Relaxed structures from a DFT study of Al on Si's site next to Ge on Si's site in Si (Fd-3m)

They can include metastable forms, forms that only their symmetry keeps from distorting, and reference structures, such as a clean host or a free molecule. Many lattices were held, and may come from another functional. Learned potentials proposed many of the starting structures, and made any amorphous part.

A supercell with the defect (1 Al, 1 Ge and 214 Si atoms, charge -1), relaxed in r2SCAN:
216
Lattice="16.3327 0 0 0 0 16.3327 0 -16.3327 0" pbc="T T T"
Si 6.123 -15.653 0.68
Si 11.578 -15.654 0.679
Si 0.717 -15.612 0.723
Si 3.416 -12.917 0.676
Si 8.847 -12.93 0.681
Si 14.292 -12.939 0.679
Si 0.68 -10.21 0.681
Si 6.13 -10.203 0.682
Si 11.569 -10.208 0.681
Si 3.403 -7.486 0.682
Si 8.842 -7.491 0.681
Si 14.292 -7.484 0.68
Si 0.68 -4.761 0.684
Si 6.125 -4.764 0.682
Si 11.556 -4.777 0.675
Si 14.251 -2.078 0.72
Si 3.399 -2.042 0.685
Si 8.849 -2.041 0.68
Si 4.764 -14.29 2.042
Si 10.212 -14.295 2.037
Si 2.043 -11.569 2.043
Si 7.487 -11.569 2.042
Si 12.934 -11.572 2.037
Si 4.765 -8.846 2.042
Si 10.209 -8.847 2.042
Si 15.653 -8.847 2.041
Si 2.039 -6.125 2.042
Si 7.486 -6.125 2.042
Si 12.93 -6.123 2.041
Si 4.765 -3.399 2.042
Si 10.21 -3.403 2.042
Si 7.487 -0.68 2.041
Si 15.67 -14.274 2.057
Si 15.637 -3.414 2.053
Si 2.056 -0.664 2.054
Si 12.916 -0.697 2.056
Si 3.417 -15.657 3.417
Si 8.847 -15.652 3.403
Si 14.293 -15.654 3.393
Si 0.676 -12.914 3.42
Si 6.125 -12.93 3.403
Si 11.571 -12.932 3.401
Si 3.403 -10.208 3.403
Si 8.848 -10.209 3.403
Si 14.29 -10.208 3.403
Si 0.681 -7.488 3.405
Si 6.124 -7.485 3.403
Si 11.57 -7.486 3.402
Si 3.401 -4.763 3.402
Si 8.847 -4.764 3.402
Si 14.297 -4.777 3.416
Si 0.679 -2.04 3.394
Si 6.127 -2.042 3.405
Si 11.554 -2.036 3.418
Si 2.043 -14.289 4.763
Si 7.487 -14.29 4.763
Si 12.935 -14.295 4.759
Si 4.764 -11.569 4.763
Si 10.21 -11.57 4.762
Si 15.653 -11.557 4.775
Si 2.043 -8.847 4.765
Si 7.486 -8.847 4.763
Si 12.93 -8.847 4.763
Si 4.763 -6.123 4.762
Si 10.209 -6.124 4.763
Si 15.651 -6.134 4.773
Si 2.038 -3.399 4.76
Si 7.487 -3.403 4.764
Si 12.93 -3.403 4.762
Si 4.775 -0.679 4.774
Si 10.198 -0.681 4.774
Si 15.653 -0.68 4.759
Si 0.68 -15.653 6.123
Si 6.13 -15.651 6.13
Si 11.569 -15.651 6.124
Si 3.403 -12.93 6.126
Si 8.848 -12.93 6.124
Si 14.29 -12.93 6.125
Si 0.681 -10.203 6.13
Si 6.125 -10.208 6.125
Si 11.569 -10.209 6.124
Si 3.403 -7.485 6.125
Si 8.847 -7.486 6.125
Si 14.29 -7.491 6.129
Si 0.681 -4.764 6.124
Si 6.124 -4.764 6.124
Si 11.569 -4.764 6.124
Si 3.403 -2.042 6.125
Si 8.842 -2.042 6.129
Si 14.292 -2.041 6.123
Si 4.764 -14.29 7.486
Si 10.209 -14.29 7.485
Si 15.652 -14.291 7.486
Si 2.043 -11.568 7.485
Si 7.486 -11.569 7.486
Si 12.93 -11.569 7.485
Si 4.764 -8.847 7.486
Si 10.209 -8.847 7.485
Si 15.652 -8.847 7.485
Si 2.043 -6.124 7.485
Si 7.486 -6.125 7.486
Si 12.93 -6.125 7.485
Si 4.764 -3.403 7.485
Si 10.207 -3.403 7.484
Si 15.652 -3.402 7.485
Si 2.042 -0.68 7.485
Si 7.487 -0.68 7.484
Si 12.931 -0.68 7.485
Si 3.402 -15.652 8.847
Si 8.842 -15.651 8.842
Si 14.291 -15.653 8.849
Si 0.68 -12.928 8.845
Si 6.124 -12.93 8.848
Si 11.569 -12.93 8.847
Si 3.403 -10.209 8.848
Si 8.847 -10.208 8.847
Si 14.29 -10.203 8.842
Si 0.681 -7.493 8.84
Si 6.124 -7.486 8.847
Si 11.569 -7.485 8.847
Si 3.402 -4.764 8.847
Si 8.847 -4.764 8.847
Si 14.29 -4.764 8.846
Si 0.68 -2.041 8.848
Si 6.131 -2.042 8.84
Si 11.566 -2.042 8.844
Si 2.038 -14.291 10.208
Si 7.485 -14.29 10.208
Si 12.929 -14.29 10.208
Si 4.762 -11.57 10.209
Si 10.208 -11.569 10.208
Si 15.651 -11.559 10.198
Si 2.042 -8.848 10.208
Si 7.486 -8.847 10.208
Si 12.929 -8.846 10.207
Si 4.764 -6.124 10.208
Si 10.209 -6.123 10.209
Si 15.653 -6.138 10.194
Si 2.042 -3.403 10.208
Si 7.486 -3.403 10.208
Si 12.93 -3.399 10.206
Si 4.777 -0.682 10.195
Si 10.198 -0.679 10.197
Si 15.653 -0.681 10.212
Si 6.124 -15.652 11.569
Si 11.554 -15.657 11.555
Si 0.679 -15.649 11.573
Si 3.4 -12.932 11.571
Si 8.846 -12.93 11.569
Si 14.296 -12.917 11.556
Si 0.681 -10.209 11.569
Si 6.124 -10.209 11.569
Si 11.569 -10.208 11.569
Si 3.402 -7.486 11.57
Si 8.847 -7.485 11.569
Si 14.29 -7.486 11.569
Si 0.675 -4.782 11.551
Si 6.124 -4.764 11.57
Si 11.57 -4.763 11.57
Si 3.42 -2.036 11.552
Si 8.847 -2.042 11.569
Si 14.287 -2.042 11.572
Si 4.764 -14.291 12.934
Si 10.208 -14.289 12.928
Si 15.636 -14.279 12.918
Si 2.037 -11.573 12.934
Si 7.486 -11.568 12.929
Si 12.929 -11.569 12.928
Si 4.764 -8.848 12.929
Si 10.207 -8.847 12.929
Si 15.652 -8.847 12.93
Si 2.042 -6.124 12.929
Si 7.486 -6.124 12.929
Si 12.93 -6.125 12.933
Si 4.763 -3.403 12.929
Si 10.212 -3.399 12.933
Si 15.651 -3.431 12.901
Si 2.07 -0.679 12.902
Si 7.486 -0.68 12.93
Si 12.917 -0.664 12.916
Si 8.848 -15.653 14.292
Si 3.398 -15.649 14.292
Si 14.249 -15.612 14.255
Si 0.678 -12.94 14.294
Si 6.126 -12.928 14.291
Si 11.552 -12.914 14.296
Si 3.402 -10.209 14.291
Si 8.841 -10.203 14.29
Si 14.291 -10.21 14.292
Si 0.68 -7.485 14.292
Si 6.131 -7.493 14.29
Si 11.566 -7.488 14.291
Si 3.421 -4.782 14.297
Si 8.847 -4.764 14.291
Si 14.287 -4.761 14.291
Ge 0.7 -2.063 14.272
Si 6.124 -2.041 14.292
Si 11.578 -2.04 14.292
Si 12.914 -14.274 15.634
Si 2.054 -14.279 15.669
Si 7.486 -14.291 15.652
Si 4.774 -11.559 15.653
Si 10.197 -11.557 15.651
Si 15.652 -11.573 15.652
Si 2.042 -8.847 15.652
Si 7.487 -8.847 15.652
Si 12.931 -8.846 15.652
Si 4.777 -6.138 15.651
Si 10.199 -6.134 15.653
Si 15.653 -6.12 15.651
Si 2.071 -3.431 15.653
Si 7.487 -3.402 15.652
Si 12.918 -3.414 15.667
Si 4.76 -0.681 15.652
Si 10.213 -0.68 15.651
Al 15.629 -0.654 15.676

A supercell with the defect (1 Ge and 215 Si atoms), relaxed in r2SCAN:
216
Lattice="16.3327 0 0 0 0 16.3327 0 -16.3327 0" pbc="T T T"
Si 0.681 -15.652 0.68
Si 6.125 -15.652 0.681
Si 11.568 -15.652 0.681
Si 3.402 -12.93 0.681
Si 8.847 -12.93 0.681
Si 14.291 -12.93 0.681
Si 0.681 -10.208 0.681
Si 6.125 -10.208 0.681
Si 11.568 -10.208 0.68
Si 3.403 -7.486 0.681
Si 8.846 -7.486 0.68
Si 14.291 -7.486 0.681
Si 0.681 -4.764 0.681
Si 6.125 -4.764 0.681
Si 11.568 -4.764 0.681
Si 3.403 -2.041 0.68
Si 8.846 -2.041 0.681
Si 14.291 -2.041 0.681
Si 4.764 -14.291 2.041
Si 10.208 -14.291 2.041
Si 15.653 -14.289 2.04
Si 2.042 -11.569 2.041
Si 7.486 -11.569 2.041
Si 12.93 -11.57 2.04
Si 4.764 -8.847 2.041
Si 10.208 -8.847 2.041
Si 15.653 -8.847 2.041
Si 2.042 -6.125 2.041
Si 7.485 -6.125 2.04
Si 12.93 -6.125 2.041
Si 4.765 -3.402 2.04
Si 10.208 -3.402 2.041
Si 15.653 -3.402 2.041
Si 2.042 -0.68 2.041
Si 7.486 -0.68 2.041
Si 12.93 -0.68 2.041
Si 3.403 -15.652 3.403
Si 8.847 -15.652 3.403
Si 14.291 -15.649 3.4
Si 0.681 -12.93 3.403
Si 6.125 -12.93 3.403
Si 11.568 -12.93 3.403
Si 3.402 -10.208 3.403
Si 8.846 -10.208 3.403
Si 14.291 -10.211 3.4
Si 0.68 -7.486 3.403
Si 6.124 -7.486 3.403
Si 11.568 -7.486 3.402
Si 3.405 -4.764 3.4
Si 8.844 -4.764 3.4
Si 14.291 -4.764 3.402
Si 0.681 -2.041 3.402
Si 6.125 -2.041 3.403
Si 11.569 -2.042 3.403
Si 2.042 -14.29 4.763
Si 7.486 -14.291 4.763
Si 12.93 -14.291 4.763
Si 4.764 -11.569 4.763
Si 10.208 -11.569 4.763
Si 15.653 -11.569 4.763
Si 12.93 -8.851 4.759
Si 2.042 -8.846 4.764
Si 7.485 -8.847 4.763
Si 4.764 -6.125 4.763
Si 10.203 -6.125 4.759
Si 15.652 -6.124 4.763
Si 2.047 -3.402 4.759
Si 7.486 -3.402 4.763
Si 12.931 -3.403 4.763
Si 4.765 -0.68 4.763
Si 10.208 -0.68 4.764
Si 15.653 -0.675 4.758
Si 0.681 -15.651 6.125
Si 6.125 -15.652 6.125
Si 11.569 -15.652 6.125
Si 3.403 -12.93 6.125
Si 8.846 -12.93 6.125
Si 14.291 -12.93 6.125
Si 0.68 -10.208 6.125
Si 6.125 -10.208 6.125
Si 11.568 -10.209 6.125
Si 3.402 -7.486 6.125
Si 8.846 -7.486 6.125
Si 14.29 -7.493 6.118
Si 0.687 -4.763 6.118
Si 6.125 -4.764 6.125
Si 11.562 -4.765 6.118
Si 3.403 -2.041 6.124
Si 8.847 -2.042 6.125
Si 14.291 -2.035 6.118
Si 4.765 -14.289 7.485
Si 10.208 -14.29 7.485
Si 15.653 -14.29 7.485
Si 2.042 -11.569 7.485
Si 7.485 -11.57 7.485
Si 12.93 -11.569 7.485
Si 10.203 -8.851 7.485
Si 4.764 -8.847 7.486
Si 15.652 -8.847 7.486
Si 2.042 -6.124 7.486
Si 7.486 -6.125 7.485
Si 12.909 -6.146 7.464
Si 4.765 -3.402 7.485
Si 10.208 -3.403 7.486
Si 15.674 -3.381 7.464
Si 2.047 -0.675 7.485
Si 7.486 -0.68 7.486
Si 12.931 -0.68 7.486
Si 14.291 -15.651 8.847
Si 3.405 -15.649 8.847
Si 8.844 -15.65 8.847
Si 0.681 -12.93 8.847
Si 6.125 -12.93 8.847
Si 11.568 -12.93 8.847
Si 3.405 -10.211 8.847
Si 8.844 -10.211 8.847
Si 14.291 -10.209 8.847
Si 0.687 -7.493 8.848
Si 6.125 -7.486 8.847
Si 11.562 -7.492 8.847
Si 3.403 -4.764 8.847
Si 8.846 -4.764 8.847
Ge 14.291 -4.764 8.847
Si 0.687 -2.035 8.846
Si 6.125 -2.042 8.847
Si 11.562 -2.035 8.848
Si 2.042 -14.291 10.208
Si 7.485 -14.289 10.208
Si 12.93 -14.29 10.208
Si 4.765 -11.57 10.208
Si 10.208 -11.569 10.208
Si 15.653 -11.569 10.208
Si 2.047 -8.851 10.208
Si 7.486 -8.847 10.208
Si 12.931 -8.847 10.207
Si 4.765 -6.125 10.208
Si 10.208 -6.124 10.207
Si 15.673 -6.146 10.229
Si 2.042 -3.403 10.207
Si 7.486 -3.402 10.208
Si 12.909 -3.382 10.229
Si 4.764 -0.68 10.208
Si 10.203 -0.675 10.208
Si 15.652 -0.68 10.207
Si 0.68 -15.652 11.569
Si 6.124 -15.652 11.569
Si 11.568 -15.651 11.57
Si 3.403 -12.93 11.57
Si 8.846 -12.93 11.569
Si 14.291 -12.93 11.569
Si 0.681 -10.209 11.57
Si 6.125 -10.208 11.569
Si 11.569 -10.208 11.569
Si 3.403 -7.486 11.57
Si 8.847 -7.486 11.569
Si 14.291 -7.492 11.576
Si 0.687 -4.765 11.576
Si 6.125 -4.764 11.569
Si 11.562 -4.764 11.576
Si 3.402 -2.042 11.569
Si 8.846 -2.041 11.57
Si 14.29 -2.035 11.576
Si 4.764 -14.291 12.93
Si 10.208 -14.29 12.93
Si 15.653 -14.291 12.93
Si 2.042 -11.569 12.93
Si 7.486 -11.569 12.93
Si 12.93 -11.569 12.93
Si 15.653 -8.851 12.934
Si 4.765 -8.847 12.93
Si 10.208 -8.846 12.93
Si 2.047 -6.125 12.935
Si 7.486 -6.125 12.93
Si 12.931 -6.124 12.93
Si 4.764 -3.402 12.93
Si 10.203 -3.402 12.934
Si 15.652 -3.403 12.93
Si 2.042 -0.68 12.93
Si 7.485 -0.68 12.93
Si 12.93 -0.675 12.935
Si 3.402 -15.652 14.291
Si 8.846 -15.652 14.291
Si 14.291 -15.65 14.294
Si 0.681 -12.93 14.291
Si 6.125 -12.93 14.291
Si 11.568 -12.93 14.291
Si 3.403 -10.208 14.291
Si 8.847 -10.208 14.291
Si 14.291 -10.211 14.294
Si 0.681 -7.486 14.292
Si 6.125 -7.486 14.291
Si 11.569 -7.486 14.291
Si 3.405 -4.764 14.294
Si 8.844 -4.764 14.294
Si 14.291 -4.764 14.292
Si 0.68 -2.042 14.291
Si 6.124 -2.041 14.291
Si 11.568 -2.041 14.292
Si 2.042 -14.291 15.652
Si 7.486 -14.291 15.652
Si 12.93 -14.289 15.653
Si 4.764 -11.569 15.652
Si 10.208 -11.569 15.652
Si 15.653 -11.57 15.653
Si 2.042 -8.847 15.652
Si 7.486 -8.847 15.652
Si 12.93 -8.847 15.652
Si 4.765 -6.125 15.653
Si 10.208 -6.125 15.652
Si 15.653 -6.125 15.652
Si 2.042 -3.402 15.652
Si 7.485 -3.402 15.653
Si 12.93 -3.402 15.652
Si 4.764 -0.68 15.652
Si 10.208 -0.68 15.652
Si 15.653 -0.68 15.652
